Relaxed structures: Fm-3m HfO2(111) on P-3m1 MgI2(0001)

4 cells of HfO2(111) on 3 of MgI2(0001), with [1-10] along [1-100]; the film is strained by +1.0% and +1.0% in the plane and −1.1% along its normal. The learned potential PET-MAD placed the film on the substrate, for up to three pairs of terminations. DFT then relaxed up to 6 Å on each side of the interface, with the rest of the substrate held and the rest of the film rigid, and the same atoms of each slab alone.

The interface (28 Hf, 18 I, 9 Mg and 56 O atoms), relaxed in r2SCAN+rVV10:
111
Lattice="0 7.1972 0 -6.233 -3.5986 0 0 0 53.76" pbc="T T F"
I -2.08 1.196 7.409
I -4.158 4.794 7.409
I -0.003 4.794 7.409
Mg -4.16 -0.006 9.063
Mg -2.083 3.593 9.063
Mg -0.005 7.192 9.063
I -4.16 2.395 10.724
I -0.005 2.395 10.724
I -2.083 5.993 10.724
I -4.155 -2.399 14.244
I -2.078 1.2 14.244
I 0 4.798 14.244
Mg -4.155 0 15.91
Mg 0 0 15.91
Mg -2.078 3.599 15.91
I -2.078 -1.2 17.575
I -4.155 2.399 17.575
I 0 2.399 17.575
I -6.227 1.167 21.085
I -2.068 1.17 21.079
I -4.163 4.772 21.092
Mg -2.066 3.573 22.749
Mg -4.147 -0.036 22.754
Mg -0.012 7.167 22.76
I -4.14 2.365 24.389
I -0.008 2.374 24.446
I -2.078 5.964 24.421
O -4.367 -1.187 27.515
O -1.341 0.57 27.523
O -1.393 4.334 27.609
O -4.504 2.51 27.678
Hf -3.437 4.296 28.321
Hf -0.332 6.083 28.319
Hf -3.416 0.625 28.368
Hf -0.323 2.454 28.383
O -5.482 0.555 29.02
O -2.32 2.392 29.019
O -5.554 -2.838 29.092
O -2.418 -1.084 29.142
O -3.423 4.196 30.419
O -0.255 6.024 30.413
O -3.47 0.733 30.492
O -0.346 2.509 30.538
Hf -5.501 -2.946 31.199
Hf -2.387 -1.144 31.221
Hf -5.51 0.673 31.18
Hf -2.402 2.469 31.181
O -4.437 -1.162 31.878
O -1.345 0.62 31.88
O -4.488 2.494 31.944
O -1.378 4.311 31.92
O -5.511 -2.93 33.38
O -2.394 -1.131 33.38
O -5.511 0.669 33.38
O -2.394 2.468 33.38
Hf -4.472 -1.13 34.09
Hf -1.355 0.669 34.09
Hf -4.472 2.469 34.09
Hf -1.355 4.268 34.09
O -3.434 0.669 34.801
O -0.317 2.468 34.801
O -3.434 4.268 34.801
O -0.317 6.067 34.801
O -4.472 -1.131 36.258
O -1.356 0.669 36.258
O -4.472 2.468 36.258
O -1.356 4.267 36.258
Hf -3.433 0.669 36.968
Hf -0.317 2.469 36.968
Hf -3.433 4.268 36.968
Hf -0.317 6.067 36.968
O -5.511 -2.93 37.679
O -2.395 -1.13 37.679
O -5.511 0.669 37.679
O -2.395 2.468 37.679
O -3.433 0.669 39.135
O -0.317 2.468 39.135
O -3.433 4.267 39.135
O -0.317 6.067 39.135
Hf -5.511 -2.929 39.846
Hf -2.394 -1.13 39.846
Hf -5.511 0.669 39.846
Hf -2.394 2.469 39.846
O -4.473 -1.13 40.556
O -1.356 0.669 40.556
O -4.473 2.468 40.556
O -1.356 4.267 40.556
O -5.511 -2.931 42.025
O -2.395 -1.132 42.025
O -5.511 0.668 42.025
O -2.395 2.467 42.025
Hf -4.479 -1.13 42.735
Hf -1.362 0.669 42.735
Hf -4.479 2.468 42.735
Hf -1.362 4.267 42.735
O -3.434 0.668 43.461
O -0.318 2.467 43.461
O -3.434 4.267 43.461
O -0.318 6.066 43.461
O -4.471 -1.133 44.861
O -1.355 0.666 44.861
O -4.471 2.465 44.861
O -1.355 4.265 44.861
Hf -3.437 0.662 45.578
Hf -0.32 2.461 45.578
Hf -3.437 4.26 45.578
Hf -0.32 6.059 45.578
O -5.509 -2.931 46.355
O -2.393 -1.132 46.355
O -5.509 0.668 46.355
O -2.393 2.467 46.355

The strained slab of Fm-3m HfO2(111) alone (28 Hf and 56 O atoms), relaxed in r2SCAN+rVV10:
84
Lattice="0 7.1972 0 -6.233 -3.5986 0 0 0 32" pbc="T T F"
O -1.305 0.753 6.611
O -4.428 2.547 6.596
O -4.511 -1.18 6.709
O -1.378 4.21 6.709
Hf -0.325 2.451 7.391
Hf -3.446 4.244 7.399
Hf -3.42 0.695 7.462
Hf -0.301 6.092 7.461
O -2.346 -1.045 8.096
O -5.453 0.768 8.112
O -5.535 -2.999 8.198
O -2.442 2.411 8.197
O -0.286 2.523 9.492
O -3.397 4.329 9.506
O -3.456 0.614 9.598
O -0.353 6.019 9.597
Hf -5.501 -2.911 10.29
Hf -2.395 -1.132 10.26
Hf -5.512 0.666 10.263
Hf -2.382 2.486 10.29
O -4.497 -1.161 11.015
O -1.33 0.713 10.966
O -4.451 2.506 10.959
O -1.369 4.231 11.016
O -5.511 -2.929 12.462
O -2.395 -1.13 12.462
O -5.511 0.669 12.462
O -2.395 2.468 12.462
Hf -4.472 -1.13 13.172
Hf -1.355 0.67 13.172
Hf -4.472 2.469 13.172
Hf -1.355 4.268 13.172
O -3.434 0.669 13.883
O -0.317 2.469 13.883
O -3.434 4.268 13.883
O -0.317 6.067 13.883
O -4.472 -1.13 15.34
O -1.356 0.669 15.34
O -4.472 2.468 15.34
O -1.356 4.268 15.34
Hf -3.433 0.67 16.05
Hf -0.317 2.469 16.05
Hf -3.433 4.268 16.05
Hf -0.317 6.068 16.05
O -5.511 -2.929 16.761
O -2.395 -1.13 16.761
O -5.511 0.669 16.761
O -2.395 2.469 16.761
O -3.433 0.669 18.217
O -0.317 2.468 18.217
O -3.433 4.268 18.217
O -0.317 6.067 18.217
Hf -5.511 -2.929 18.928
Hf -2.394 -1.13 18.928
Hf -5.511 0.67 18.928
Hf -2.394 2.469 18.928
O -4.473 -1.13 19.639
O -1.356 0.669 19.639
O -4.473 2.469 19.639
O -1.356 4.268 19.639
O -5.511 -2.931 21.107
O -2.395 -1.131 21.107
O -5.511 0.668 21.107
O -2.395 2.467 21.107
Hf -4.479 -1.13 21.817
Hf -1.362 0.669 21.817
Hf -4.479 2.469 21.817
Hf -1.362 4.268 21.817
O -3.434 0.668 22.543
O -0.318 2.468 22.543
O -3.434 4.267 22.543
O -0.318 6.066 22.543
O -4.471 -1.133 23.943
O -1.355 0.666 23.943
O -4.471 2.466 23.943
O -1.355 4.265 23.943
Hf -3.437 0.662 24.66
Hf -0.32 2.461 24.66
Hf -3.437 4.261 24.66
Hf -0.32 6.06 24.66
O -5.51 -2.931 25.438
O -2.393 -1.131 25.438
O -5.51 0.668 25.438
O -2.393 2.467 25.438
